Relaxed structures from a DFT study of the Σ31 (651)[-111] symmetric tilt grain boundary in CsCl-type RhAl

They can include metastable forms and reference structures, such as a clean host or a free molecule. Learned potentials proposed many of the starting structures, and made any amorphous part.

One form of the boundary (66 Al and 66 Rh atoms), relaxed in r2SCAN:
132
Lattice="5.159 0 0 1.7197 13.5406 0 0 0 25.6235" pbc="T T T"
Al 1.704 10.087 0.311
Rh 4.272 10.11 0.346
Al 3.453 12.517 0.709
Rh 6.022 12.517 0.717
Rh 0.884 1.365 0.948
Al 3.464 1.369 0.939
Rh 2.618 3.729 1.277
Al 5.173 3.735 1.274
Al 1.733 6.166 1.718
Rh 4.311 6.167 1.723
Al 3.445 8.603 2.209
Rh 6.007 8.595 2.202
Rh 2.548 10.967 2.636
Al 5.133 10.956 2.631
Al 1.71 13.341 2.944
Rh 4.289 13.353 2.926
Al 1.731 2.211 3.204
Rh 4.317 2.204 3.195
Rh 0.896 4.611 3.495
Al 3.459 4.631 3.534
Rh 2.592 7.072 3.979
Al 5.178 7.083 4.007
Al 1.698 9.442 4.611
Rh 4.26 9.451 4.56
Rh 5.978 11.814 4.927
Al 3.396 11.774 4.971
Rh 0.854 0.664 5.139
Al 3.415 0.658 5.141
Rh 2.6 3.103 5.394
Al 5.173 3.125 5.41
Al 1.777 5.535 5.72
Rh 4.352 5.512 5.682
Rh 5.99 7.833 6.32
Al 3.39 7.88 6.47
Rh 2.525 10.28 7.014
Al 5.104 10.112 7.244
Al 1.677 12.699 7.194
Rh 4.266 12.696 7.191
Al 1.678 1.64 7.273
Rh 4.267 1.606 7.256
Rh 0.86 4.135 7.509
Al 3.435 4.25 7.631
Al 1.691 6.417 8.285
Rh 4.281 6.481 8.29
Rh 0.808 0.324 9.321
Al 3.403 0.357 9.31
Rh 2.557 2.706 9.281
Al 5.131 2.744 9.26
Al 3.386 11.431 9.339
Rh 5.967 11.469 9.388
Al 1.653 9.058 9.64
Rh 4.22 9.1 9.846
Al 5.163 6.748 10.507
Rh 2.555 6.815 10.527
Al 3.464 4.48 10.722
Rh 0.872 4.341 10.906
Al 1.675 1.865 11.347
Rh 4.286 1.858 11.347
Al 1.674 13 11.504
Rh 4.268 13.002 11.512
Al 5.11 10.606 11.711
Rh 2.518 10.652 11.761
Al 3.437 8.304 12.235
Rh 5.992 8.285 12.283
Al 1.719 5.848 12.719
Rh 4.298 5.836 12.751
Al 5.174 3.453 13.123
Rh 2.606 3.431 13.158
Rh 0.856 1.023 13.528
Al 3.426 1.023 13.52
Al 3.414 12.172 13.751
Rh 5.995 12.176 13.76
Al 1.706 9.805 14.086
Rh 4.261 9.812 14.089
Rh 2.568 7.373 14.535
Al 5.146 7.375 14.53
Rh 0.872 4.946 15.014
Al 3.433 4.937 15.021
Al 1.746 2.585 15.443
Rh 4.33 2.574 15.448
Rh 2.59 0.187 15.738
Al 5.169 0.199 15.756
Rh 2.562 11.337 16.007
Al 5.147 11.33 16.015
Al 3.42 8.91 16.346
Rh 5.983 8.929 16.307
Al 1.7 6.457 16.819
Rh 4.287 6.468 16.79
Rh 2.619 4.089 17.372
Al 5.181 4.099 17.423
Rh 0.9 1.726 17.739
Al 3.483 1.766 17.782
Al 3.464 12.882 17.953
Rh 6.025 12.876 17.95
Al 1.706 10.416 18.222
Rh 4.279 10.437 18.206
Rh 2.527 8.029 18.494
Al 5.102 8.005 18.532
Rh 0.889 5.707 19.132
Al 3.489 5.661 19.282
Rh 4.353 3.26 19.825
Rh 2.613 0.845 20.003
Al 5.201 0.841 20.006
Al 1.774 3.429 20.056
Rh 2.612 11.935 20.068
Al 5.201 11.901 20.085
Rh 6.019 9.405 20.321
Al 3.444 9.29 20.443
Rh 2.598 7.059 21.102
Al 5.188 7.124 21.097
Al 1.748 10.796 22.071
Rh 4.322 10.835 22.093
Al 3.475 13.183 22.122
Rh 6.071 13.217 22.132
Rh 0.911 2.072 22.2
Al 3.492 2.11 22.151
Al 5.226 4.483 22.451
Rh 2.658 4.441 22.658
Rh 4.323 6.725 23.339
Al 1.716 6.792 23.319
Al 3.415 9.06 23.533
Rh 6.007 9.199 23.718
Rh 2.592 11.682 24.159
Al 5.203 11.676 24.159
Rh 2.611 0.539 24.324
Al 5.204 0.541 24.316
Al 1.769 2.935 24.522
Rh 4.361 2.889 24.573
Al 3.442 5.237 25.047
Rh 0.887 5.256 25.095
Al 5.159 7.693 25.531
Rh 2.581 7.705 25.563

One form of the boundary (62 Al and 62 Rh atoms), relaxed in r2SCAN:
124
Lattice="5.159 0 0 1.7197 13.5406 0 0 0 24.1403" pbc="T T T"
Al 2.545 10.924 0.244
Rh 5.127 10.935 0.232
Rh 1.716 13.364 0.529
Al 4.293 13.366 0.525
Rh 1.757 2.272 0.816
Al 4.335 2.292 0.851
Rh 3.466 4.705 1.242
Al 0.893 4.717 1.275
Rh 5.126 7.061 1.816
Al 2.562 7.054 1.866
Rh 1.671 9.419 2.209
Al 4.249 9.381 2.252
Rh 3.422 11.818 2.439
Al 5.981 11.811 2.436
Rh 3.453 0.741 2.703
Al 0.869 0.761 2.714
Al 2.649 3.185 3.023
Rh 5.218 3.164 2.987
Rh 1.695 5.471 3.597
Al 4.255 5.513 3.756
Rh 3.384 7.906 4.277
Al 2.529 10.312 4.479
Rh 5.122 10.31 4.48
Rh 1.681 12.769 4.547
Al 5.965 7.727 4.55
Al 4.25 12.803 4.561
Rh 1.719 1.782 4.806
Al 4.296 1.899 4.93
Al 2.554 4.069 5.592
Rh 5.147 4.13 5.601
Al 0.834 0.375 6.539
Rh 3.414 0.339 6.559
Al 4.239 9.035 6.634
Rh 3.382 11.479 6.6
Al 5.975 11.515 6.594
Rh 1.664 9.078 6.687
Al 2.507 6.683 6.998
Rh 5.077 6.718 7.178
Al 0.874 4.389 7.829
Rh 3.426 4.449 7.848
Al 4.332 2.116 8.014
Rh 1.737 1.987 8.185
Rh 1.698 13.015 8.603
Al 4.249 13.017 8.605
Al 2.523 10.584 8.778
Rh 5.118 10.585 8.781
Al 5.967 8.189 9.043
Rh 3.377 8.231 9.087
Al 4.31 5.902 9.6
Rh 1.714 5.884 9.657
Al 2.604 3.495 10.045
Rh 5.175 3.481 10.077
Al 0.882 1.091 10.375
Rh 3.464 1.067 10.399
Rh 3.409 12.143 10.738
Al 5.984 12.135 10.731
Rh 1.68 9.714 11.031
Al 4.253 9.709 11.033
Al 2.563 7.343 11.497
Rh 5.142 7.355 11.482
Al 0.887 5.003 11.963
Rh 3.47 4.991 11.973
Rh 1.751 2.605 12.303
Al 4.334 2.617 12.315
Al 2.586 0.175 12.595
Rh 5.162 0.177 12.599
Al 2.544 11.248 12.921
Rh 5.122 11.269 12.886
Rh 3.412 8.836 13.313
Al 5.986 8.824 13.345
Rh 1.753 6.479 13.886
Al 4.316 6.486 13.936
Rh 5.207 4.121 14.28
Al 2.63 4.16 14.322
Al 0.898 1.729 14.506
Rh 3.456 1.723 14.509
Rh 3.426 12.8 14.773
Al 6.01 12.779 14.784
Rh 1.661 10.377 15.057
Al 4.23 10.355 15.094
Rh 5.184 8.069 15.667
Al 2.623 8.028 15.826
Rh 3.494 5.635 16.347
Al 4.349 3.229 16.55
Al 2.628 0.738 16.631
Rh 5.198 0.772 16.617
Rh 1.757 3.231 16.551
Al 0.914 5.814 16.62
Rh 5.16 11.758 16.876
Al 2.582 11.641 17.001
Rh 1.731 9.41 17.671
Al 4.324 9.471 17.663
Rh 3.465 13.202 18.629
Al 6.045 13.165 18.609
Al 0.903 2.025 18.664
Rh 3.497 2.062 18.671
Al 2.64 4.506 18.704
Rh 5.214 4.463 18.757
Al 4.372 6.858 19.068
Rh 1.801 6.822 19.248
Rh 3.453 9.092 19.918
Al 6.004 9.151 19.899
Al 2.547 11.424 20.084
Rh 5.142 11.554 20.255
Al 2.63 0.524 20.675
Rh 5.181 0.526 20.673
Al 4.355 2.956 20.848
Rh 1.761 2.955 20.851
Al 0.911 5.352 21.113
Rh 3.501 5.309 21.157
Al 2.568 7.639 21.67
Rh 5.164 7.656 21.727
Al 4.275 10.045 22.115
Rh 1.703 10.059 22.147
Al 5.997 12.45 22.445
Rh 3.415 12.474 22.469
Al 0.894 1.406 22.801
Rh 3.469 1.398 22.808
Al 2.626 3.831 23.103
Rh 5.199 3.827 23.101
Rh 1.737 6.185 23.552
Al 4.315 6.198 23.567
Rh 3.408 8.55 24.043
Al 5.992 8.537 24.033

One form of the boundary (62 Al and 62 Rh atoms), relaxed in r2SCAN:
124
Lattice="5.159 0 0 1.7197 13.5406 0 0 0 24.141" pbc="T T T"
Al 1.696 10.046 0.15
Rh 4.283 10.06 0.182
Al 3.417 12.451 0.48
Rh 5.994 12.475 0.504
Rh 0.89 1.399 0.843
Al 3.474 1.407 0.836
Rh 2.62 3.828 1.136
Al 5.205 3.832 1.137
Al 1.736 6.199 1.601
Rh 4.316 6.186 1.587
Al 3.412 8.538 2.067
Rh 5.988 8.551 2.078
Rh 2.548 10.936 2.408
Al 5.124 10.925 2.42
Al 1.714 13.367 2.701
Rh 4.296 13.365 2.705
Al 1.756 2.293 3.027
Rh 4.336 2.273 2.991
Rh 0.887 4.705 3.417
Al 3.472 4.718 3.45
Rh 2.546 7.063 3.991
Al 5.142 7.056 4.04
Al 1.669 9.382 4.426
Rh 4.251 9.42 4.384
Al 3.402 11.812 4.612
Rh 6.002 11.819 4.614
Rh 0.873 0.742 4.879
Al 3.448 0.762 4.89
Rh 2.638 3.165 5.163
Al 5.228 3.186 5.199
Rh 4.275 5.473 5.771
Al 1.676 5.515 5.929
Rh 5.963 7.907 6.452
Al 3.385 7.728 6.723
Rh 2.542 10.31 6.656
Al 5.108 10.313 6.655
Al 1.671 12.803 6.737
Rh 4.26 12.77 6.722
Rh 4.299 1.783 6.982
Al 1.717 1.902 7.107
Rh 2.568 4.135 7.775
Al 5.134 4.071 7.767
Rh 0.835 0.339 8.734
Al 3.414 0.375 8.715
Al 1.659 9.034 8.809
Al 3.396 11.515 8.769
Rh 5.962 11.478 8.776
Rh 4.244 9.077 8.862
Al 5.087 6.681 9.167
Rh 2.498 6.717 9.356
Rh 0.846 4.447 10.023
Al 3.454 4.387 10.004
Al 1.752 2.114 10.191
Rh 4.316 1.985 10.362
Al 1.67 13.016 10.78
Rh 4.277 13.014 10.779
Rh 2.539 10.585 10.956
Al 5.103 10.583 10.954
Al 3.388 8.188 11.219
Rh 5.956 8.231 11.262
Al 1.731 5.9 11.775
Rh 4.294 5.883 11.831
Al 5.183 3.494 12.221
Rh 2.596 3.48 12.252
Rh 0.884 1.065 12.575
Al 3.461 1.09 12.551
Al 3.405 12.134 12.906
Rh 5.989 12.142 12.914
Al 1.674 9.708 13.208
Rh 4.259 9.713 13.206
Al 5.143 7.342 13.672
Rh 2.562 7.354 13.657
Rh 0.891 4.99 14.148
Al 3.467 5.002 14.138
Al 1.754 2.616 14.49
Rh 4.331 2.604 14.478
Rh 2.583 0.176 14.775
Al 5.165 0.173 14.772
Al 5.123 11.247 15.097
Rh 2.542 11.268 15.062
Al 3.406 8.823 15.52
Rh 5.992 8.835 15.488
Al 1.737 6.485 16.111
Rh 4.332 6.478 16.061
Rh 2.628 4.12 16.455
Al 5.209 4.158 16.497
Rh 0.877 1.722 16.684
Al 3.477 1.728 16.682
Rh 6.005 12.799 16.949
Al 3.43 12.778 16.96
Rh 4.24 10.376 17.233
Al 1.651 10.354 17.269
Rh 2.604 8.068 17.842
Al 5.203 8.026 18
Rh 0.916 5.634 18.522
Al 1.77 3.228 18.725
Rh 4.336 3.231 18.726
Al 5.208 0.737 18.807
Rh 2.618 0.771 18.793
Al 3.494 5.813 18.794
Rh 2.58 11.758 19.052
Al 5.161 11.639 19.178
Rh 4.311 9.405 19.845
Al 1.745 9.47 19.837
Al 3.483 2.025 20.839
Rh 0.917 2.062 20.846
Al 3.465 13.166 20.785
Rh 6.044 13.201 20.805
Rh 2.635 4.463 20.933
Al 5.219 4.506 20.88
Al 1.792 6.86 21.237
Rh 4.38 6.823 21.426
Rh 6.032 9.094 22.094
Al 3.425 9.153 22.074
Al 5.126 11.426 22.262
Rh 2.562 11.555 22.433
Rh 2.602 0.526 22.849
Al 5.209 0.525 22.851
Al 1.776 2.957 23.024
Rh 4.34 2.956 23.027
Rh 0.922 5.31 23.332
Al 3.491 5.353 23.289
Al 5.148 7.64 23.846
Rh 2.585 7.657 23.902

One form of the boundary (64 Al and 64 Rh atoms), relaxed in r2SCAN:
128
Lattice="5.159 0 0 1.7197 13.5406 0 0 0 24.8883" pbc="T T T"
Al 3.815 11.77 0.113
Rh 6.404 11.768 0.128
Rh 1.239 0.636 0.458
Al 3.809 0.652 0.484
Al 0.433 3.079 0.894
Rh 2.998 3.076 0.854
Rh 4.778 5.459 1.219
Al 2.191 5.442 1.27
Rh 1.35 7.877 1.664
Al 3.932 7.878 1.723
Rh 2.988 10.263 2.104
Al 5.562 10.265 2.129
Rh 4.571 12.664 2.342
Al 1.977 12.623 2.371
Al 2.05 1.586 2.723
Rh 4.609 1.551 2.653
Rh 1.408 3.91 3.169
Al 4.016 3.856 3.28
Rh 3.195 6.226 3.447
Al 5.75 6.271 3.474
Rh 4.742 8.752 3.997
Al 2.145 8.895 4.146
Rh 6.109 11.267 4.435
Al 3.493 0.138 4.465
Rh 0.912 0.155 4.452
Al 3.543 11.286 4.495
Al 2.683 4.515 5.565
Rh 5.25 4.497 5.625
Rh 1.772 6.926 5.608
Al 4.353 6.908 5.595
Al 1.285 2.125 5.914
Rh 3.883 1.981 6.063
Rh 4.055 12.997 6.613
Al 6.61 13.042 6.586
Al 4.876 10.626 6.78
Rh 2.268 10.681 6.891
Al 2.909 8.356 7.337
Rh 5.469 8.322 7.407
Al 1.117 5.853 7.689
Rh 3.711 5.894 7.718
Al 4.702 3.494 7.931
Rh 2.128 3.493 7.956
Al 3.072 1.108 8.337
Rh 0.49 1.107 8.396
Al 3.051 12.212 8.79
Rh 5.637 12.229 8.841
Al 1.293 9.85 9.166
Rh 3.858 9.846 9.206
Rh 2.099 7.406 9.602
Al 4.669 7.422 9.576
Al 2.955 5 9.947
Rh 5.544 4.998 9.932
Al 1.309 2.629 10.263
Rh 3.883 2.629 10.287
Rh 2.18 0.245 10.671
Al 4.772 0.235 10.651
Rh 2.169 11.363 11.07
Al 4.746 11.359 11.07
Rh 5.569 8.948 11.434
Al 2.992 8.952 11.435
Rh 3.839 6.525 11.833
Al 1.247 6.535 11.853
Rh 2.135 4.141 12.217
Al 4.709 4.141 12.241
Rh 0.475 1.772 12.572
Al 3.064 1.771 12.557
Al 3.069 12.889 12.928
Rh 5.64 12.905 12.902
Rh 3.881 10.465 13.299
Al 6.446 10.461 13.338
Rh 2.101 8.082 13.663
Al 4.687 8.099 13.714
Rh 5.529 5.664 14.108
Al 2.947 5.662 14.167
Rh 3.891 3.278 14.548
Al 1.316 3.276 14.573
Rh 2.308 0.876 14.786
Al 4.902 0.918 14.815
Rh 2.269 11.989 15.098
Al 4.829 11.955 15.167
Rh 5.471 9.63 15.613
Al 2.863 9.685 15.724
Al 1.129 7.269 15.918
Rh 3.683 7.314 15.891
Rh 2.136 4.789 16.441
Al 4.734 4.645 16.59
Rh 0.769 2.273 16.879
Al 3.336 2.255 16.939
Al 3.386 13.403 16.909
Rh 5.967 13.385 16.897
Al 2.526 6.633 18.04
Al 4.196 9.025 18.009
Rh 5.107 6.615 18.052
Rh 1.629 9.044 18.069
Al 5.593 11.415 18.358
Rh 2.996 11.559 18.507
Al 0.269 0.499 19.03
Rh 2.824 0.544 19.057
Al 2.003 2.915 19.224
Rh 4.611 2.86 19.335
Al 3.969 5.185 19.782
Rh 1.41 5.219 19.851
Al 5.762 7.688 20.133
Rh 3.168 7.646 20.162
Al 2.176 10.046 20.375
Rh 4.751 10.048 20.4
Al 3.806 12.433 20.781
Rh 6.389 12.434 20.84
Al 3.828 1.329 21.234
Rh 1.241 1.311 21.285
Rh 3.021 3.694 21.65
Al 5.586 3.691 21.61
Al 2.209 6.119 22.02
Rh 4.78 6.135 22.046
Rh 1.335 8.543 22.376
Al 3.924 8.541 22.391
Rh 2.995 10.911 22.731
Al 5.569 10.911 22.707
Al 2.107 13.306 23.095
Rh 4.699 13.295 23.115
Al 2.133 2.181 23.514
Rh 4.709 2.177 23.515
Rh 1.309 4.593 23.878
Al 3.886 4.589 23.879
Rh 3.04 7.016 24.277
Al 5.631 7.005 24.297
Al 2.169 9.4 24.685
Rh 4.743 9.4 24.661

One form of the boundary (62 Al and 62 Rh atoms), relaxed in r2SCAN:
124
Lattice="5.159 0 0 1.7197 13.5406 0 0 0 24.141" pbc="T T T"
Al 1.703 0.572 0.393
Rh 4.282 0.584 0.407
Rh 0.82 2.943 0.858
Al 3.393 2.938 0.857
Rh 2.55 5.372 1.151
Al 5.125 5.364 1.158
Rh 4.323 7.836 1.489
Al 1.742 7.86 1.514
Al 3.463 10.265 1.844
Rh 6.035 10.251 1.812
Rh 2.574 12.654 2.233
Al 5.17 12.671 2.289
Al 5.108 1.418 2.846
Rh 2.517 1.46 2.803
Al 1.663 3.813 3.111
Rh 4.258 3.814 3.108
Rh 0.838 6.244 3.286
Al 3.389 6.245 3.284
Rh 2.597 8.756 3.702
Al 5.192 8.885 3.873
Rh 4.286 11.217 4.041
Al 1.734 11.158 4.061
Rh 5.937 13.488 4.709
Al 3.367 13.451 4.897
Rh 0.804 2.307 5.202
Al 3.379 2.264 5.255
Rh 2.522 4.708 5.289
Al 5.115 4.745 5.296
Al 1.694 7.145 5.35
Rh 4.274 7.109 5.33
Al 3.414 10.841 6.298
Rh 6.008 10.905 6.29
Al 5.157 8.672 6.957
Rh 2.579 8.553 7.082
Al 5.104 0.958 7.341
Rh 0.821 5.999 7.342
Al 3.391 6.033 7.328
Al 1.669 3.542 7.41
Rh 4.262 3.539 7.409
Rh 2.523 1.137 7.613
Al 5.115 12.285 8.135
Rh 2.555 12.243 8.293
Rh 6.078 9.935 8.902
Al 3.508 9.957 8.866
Al 1.729 7.533 9.175
Rh 4.313 7.512 9.185
Rh 2.562 5.049 9.45
Al 5.121 5.042 9.453
Al 3.389 2.612 9.638
Rh 0.812 2.65 9.68
Al 1.703 0.285 10.025
Rh 4.266 0.292 10.074
Al 1.753 11.488 10.614
Rh 4.326 11.476 10.647
Al 5.195 9.064 11.038
Rh 2.617 9.043 11.073
Rh 0.857 6.595 11.36
Al 3.433 6.597 11.363
Al 1.685 4.155 11.645
Rh 4.268 4.166 11.657
Rh 2.548 1.781 11.987
Al 5.132 1.768 11.997
Rh 2.597 12.957 12.478
Al 5.175 12.969 12.463
Al 3.485 10.603 12.927
Rh 6.059 10.598 12.929
Al 1.754 8.177 13.229
Rh 4.329 8.169 13.221
Rh 2.555 5.705 13.56
Al 5.137 5.681 13.584
Rh 0.844 3.29 13.883
Al 3.415 3.276 13.914
Rh 4.305 0.887 14.304
Al 1.709 0.87 14.36
Al 1.771 12.123 14.916
Rh 4.362 12.08 14.873
Rh 2.62 9.726 15.179
Al 5.215 9.728 15.181
Al 3.489 7.295 15.355
Rh 6.041 7.297 15.356
Rh 4.282 4.785 15.773
Al 1.687 4.656 15.944
Rh 2.593 2.324 16.112
Al 5.145 2.383 16.131
Rh 0.941 0.053 16.779
Al 3.512 0.09 16.968
Rh 6.074 11.234 17.273
Al 3.5 11.277 17.326
Rh 2.605 6.431 17.401
Al 5.185 6.395 17.42
Al 1.763 8.796 17.366
Rh 4.357 8.833 17.359
Rh 0.871 2.636 18.36
Al 3.464 2.7 18.368
Al 1.722 4.869 19.028
Rh 4.3 4.988 19.153
Al 3.488 7.508 19.398
Rh 6.058 7.541 19.413
Al 1.774 12.583 19.411
Rh 2.617 10.002 19.479
Al 5.21 9.998 19.48
Rh 4.355 12.404 19.683
Al 1.763 1.256 20.206
Rh 4.323 1.297 20.363
Al 3.37 3.584 20.936
Rh 0.801 3.605 20.972
Al 5.15 6.008 21.245
Rh 2.566 6.028 21.256
Al 1.757 8.499 21.523
Rh 4.316 8.492 21.521
Al 3.49 10.929 21.709
Rh 6.067 10.891 21.751
Rh 2.613 13.248 22.144
Al 5.176 13.255 22.095
Rh 2.552 2.065 22.718
Al 5.126 2.052 22.685
Al 1.684 4.477 23.108
Rh 4.262 4.497 23.144
Al 3.445 6.944 23.434
Rh 6.022 6.946 23.43
Rh 2.611 9.375 23.727
Al 5.194 9.386 23.715
Al 1.747 11.773 24.068
Rh 4.33 11.76 24.058

One form of the boundary (62 Al and 62 Rh atoms), relaxed in r2SCAN:
124
Lattice="5.159 0 0 1.7197 13.5406 0 0 0 24.2468" pbc="T T T"
Al 1.652 10.288 0.039
Rh 4.232 10.31 0.081
Al 3.387 12.718 0.428
Rh 5.96 12.748 0.451
Rh 0.848 1.633 0.728
Al 3.438 1.64 0.727
Rh 2.589 4.025 0.946
Al 5.164 4.04 0.943
Al 1.691 6.396 1.363
Rh 4.279 6.39 1.359
Al 3.373 8.765 1.852
Rh 5.955 8.775 1.863
Rh 2.506 11.18 2.286
Al 5.087 11.164 2.294
Rh 2.542 0.08 2.648
Al 5.129 0.083 2.654
Al 1.708 2.506 2.947
Rh 4.282 2.504 2.936
Rh 0.855 4.88 3.214
Al 3.413 4.897 3.252
Rh 2.52 7.289 3.7
Al 5.122 7.289 3.709
Al 1.636 9.606 4.214
Rh 4.212 9.635 4.174
Al 3.369 12.02 4.498
Rh 5.97 12.034 4.493
Rh 0.84 0.97 4.864
Al 3.423 1.007 4.896
Rh 2.537 3.399 5.167
Al 5.126 3.424 5.193
Rh 4.228 5.795 5.424
Al 1.645 5.803 5.55
Rh 5.949 8.104 6.116
Al 3.379 7.971 6.35
Rh 2.532 10.427 6.487
Al 5.089 10.432 6.486
Al 1.656 12.905 6.633
Rh 4.259 12.882 6.629
Rh 4.241 1.989 7.078
Al 1.673 2.148 7.235
Rh 0.707 4.476 7.365
Al 3.292 4.588 7.364
Al 3.421 0.316 8.65
Al 1.68 8.842 8.62
Al 3.414 11.436 8.646
Rh 5.978 11.408 8.649
Rh 0.844 0.302 8.651
Rh 4.256 8.929 8.669
Al 5.124 6.402 8.999
Rh 2.554 6.324 9.261
Al 3.537 4.023 9.907
Rh 0.952 4.045 9.962
Al 1.79 1.771 10.345
Rh 4.349 1.724 10.392
Al 1.716 12.804 10.691
Rh 4.308 12.804 10.698
Rh 2.565 10.389 10.811
Al 5.136 10.366 10.794
Al 3.428 7.969 11.019
Rh 5.996 8.01 11.086
Al 1.768 5.642 11.605
Rh 4.341 5.647 11.665
Rh 2.646 3.231 12.204
Al 5.227 3.252 12.162
Rh 0.918 0.793 12.575
Al 3.492 0.822 12.552
Al 3.441 11.901 12.85
Rh 6.031 11.908 12.851
Al 1.715 9.501 13.066
Rh 4.289 9.516 13.069
Al 5.187 7.144 13.486
Rh 2.599 7.15 13.482
Rh 0.923 4.765 13.986
Al 3.506 4.775 13.975
Al 1.792 2.376 14.417
Rh 4.372 2.36 14.41
Al 1.75 13.457 14.778
Rh 4.337 13.46 14.772
Rh 2.597 11.037 15.06
Al 5.171 11.035 15.071
Rh 6.023 8.661 15.337
Al 3.465 8.643 15.375
Al 1.757 6.252 15.832
Rh 4.359 6.252 15.823
Rh 2.666 3.906 16.298
Al 5.243 3.934 16.337
Rh 0.909 1.507 16.616
Al 3.509 1.521 16.621
Al 3.456 12.534 17.019
Rh 6.039 12.571 16.988
Al 1.753 10.117 17.317
Rh 4.342 10.142 17.29
Rh 2.651 7.746 17.547
Al 5.234 7.738 17.673
Rh 0.93 5.436 18.239
Al 3.5 5.57 18.473
Al 1.789 3.109 18.609
Rh 4.347 3.113 18.611
Al 5.223 0.636 18.756
Rh 2.619 0.659 18.752
Rh 2.638 11.552 19.202
Al 5.206 11.393 19.359
Al 3.587 8.952 19.487
Rh 6.172 9.065 19.489
Al 5.198 4.699 20.743
Rh 0.9 2.132 20.772
Al 3.465 2.105 20.769
Rh 2.623 4.612 20.793
Al 3.458 13.224 20.773
Rh 6.034 13.239 20.774
Al 1.754 7.139 21.122
Rh 4.324 7.217 21.384
Al 3.342 9.518 22.031
Rh 5.926 9.496 22.085
Rh 2.529 11.817 22.515
Al 5.089 11.769 22.469
Rh 2.571 0.737 22.821
Al 5.163 0.736 22.814
Al 1.743 3.175 22.917
Rh 4.314 3.152 22.934
Al 3.45 5.572 23.142
Rh 0.882 5.53 23.21
Al 5.111 7.899 23.729
Rh 2.538 7.894 23.788

The cleaved cell (66 Al and 66 Rh atoms), relaxed in r2SCAN:
132
Lattice="5.159 0 0 1.7197 13.5406 0 0 0 38.6235" pbc="T T F"
Rh 2.635 2.672 7.014
Al 5.211 2.702 6.963
Al 3.429 0.328 7.195
Rh 0.839 0.331 7.349
Al 3.445 11.488 7.525
Rh 6.015 11.525 7.707
Al 1.72 9.119 7.879
Rh 4.3 9.134 8.062
Al 5.166 6.733 8.262
Rh 2.571 6.751 8.425
Al 3.433 4.372 8.61
Rh 0.846 4.338 8.737
Al 1.732 1.912 9.138
Rh 4.315 1.922 9.217
Al 1.718 13.055 9.502
Rh 4.302 13.075 9.562
Al 5.16 10.652 9.84
Rh 2.582 10.67 9.903
Al 3.444 8.239 10.2
Rh 6.025 8.253 10.271
Al 1.744 5.835 10.586
Rh 4.328 5.822 10.639
Al 5.196 3.462 10.999
Rh 2.614 3.441 11.058
Rh 0.881 1.066 11.443
Al 3.462 1.065 11.431
Al 3.453 12.205 11.763
Rh 6.031 12.206 11.78
Al 1.731 9.786 12.089
Rh 4.297 9.792 12.101
Rh 2.596 7.349 12.481
Al 5.166 7.347 12.474
Rh 0.893 4.944 12.925
Al 3.459 4.938 12.92
Al 1.768 2.593 13.361
Rh 4.353 2.586 13.372
Al 0.044 0.22 13.695
Rh 2.616 0.21 13.691
Rh 2.592 11.339 13.997
Al 5.175 11.325 13.992
Al 3.445 8.891 14.313
Rh 6.013 8.908 14.282
Rh 4.311 6.451 14.734
Al 1.724 6.445 14.753
Rh 2.641 4.086 15.295
Al 5.205 4.095 15.343
Rh 0.925 1.731 15.681
Al 3.509 1.771 15.718
Al 3.492 12.887 15.903
Rh 6.05 12.881 15.902
Al 1.731 10.403 16.188
Rh 4.306 10.426 16.178
Rh 2.553 8.008 16.453
Al 5.125 7.99 16.488
Rh 0.914 5.694 17.066
Al 3.513 5.646 17.21
Rh 4.378 3.254 17.76
Rh 2.636 0.85 17.948
Al 5.227 0.844 17.95
Al 1.798 3.429 18.006
Rh 2.636 11.938 18.017
Al 5.228 11.903 18.033
Rh 6.047 9.385 18.285
Al 3.469 9.263 18.406
Rh 2.625 7.019 19.05
Al 5.217 7.096 19.046
Al 1.773 10.801 20.014
Rh 4.346 10.831 20.033
Al 3.517 2.116 20.098
Al 3.501 13.187 20.067
Rh 6.094 13.223 20.077
Rh 0.934 2.076 20.156
Al 5.254 4.477 20.434
Rh 2.685 4.435 20.626
Rh 4.345 6.715 21.291
Al 1.737 6.781 21.271
Al 3.438 9.052 21.475
Rh 6.033 9.19 21.647
Rh 2.62 11.69 22.093
Al 5.231 11.685 22.089
Rh 2.635 0.555 22.268
Al 5.229 0.557 22.26
Al 1.787 2.944 22.492
Rh 4.377 2.902 22.543
Al 3.459 5.243 23.024
Rh 0.902 5.256 23.067
Rh 2.604 7.69 23.508
Al 5.18 7.68 23.479
Al 1.731 10.08 23.854
Rh 4.306 10.104 23.876
Al 3.489 12.546 24.251
Rh 6.054 12.543 24.253
Rh 0.904 1.399 24.519
Al 3.486 1.4 24.522
Rh 2.617 3.755 24.896
Al 5.184 3.759 24.901
Al 1.743 6.161 25.334
Rh 4.326 6.161 25.333
Rh 6.039 8.572 25.746
Al 3.463 8.574 25.758
Rh 2.599 10.983 26.113
Al 5.174 10.975 26.12
Al 1.752 13.401 26.478
Rh 4.322 13.404 26.457
Al 1.738 2.246 26.818
Rh 4.32 2.248 26.795
Rh 0.876 4.639 27.181
Al 3.45 4.638 27.192
Rh 2.602 7.043 27.597
Al 5.188 7.067 27.649
Rh 4.325 9.445 27.995
Al 1.742 9.455 28.043
Rh 6.031 11.871 28.32
Al 3.45 11.853 28.392
Rh 0.874 0.728 28.677
Al 3.449 0.712 28.747
Rh 2.584 3.121 29.039
Al 5.156 3.102 29.099
Rh 4.312 5.512 29.406
Al 1.728 5.502 29.484
Rh 5.999 7.943 29.897
Al 3.427 7.981 30.028
Rh 2.572 10.368 30.187
Al 5.172 10.348 30.355
Rh 4.304 12.743 30.529
Al 1.725 12.729 30.723
Rh 4.296 1.579 30.885
Al 1.726 1.54 31.08
Rh 0.836 3.919 31.256
Al 3.424 3.915 31.416
Rh 2.63 6.26 31.606
Al 5.209 6.29 31.661
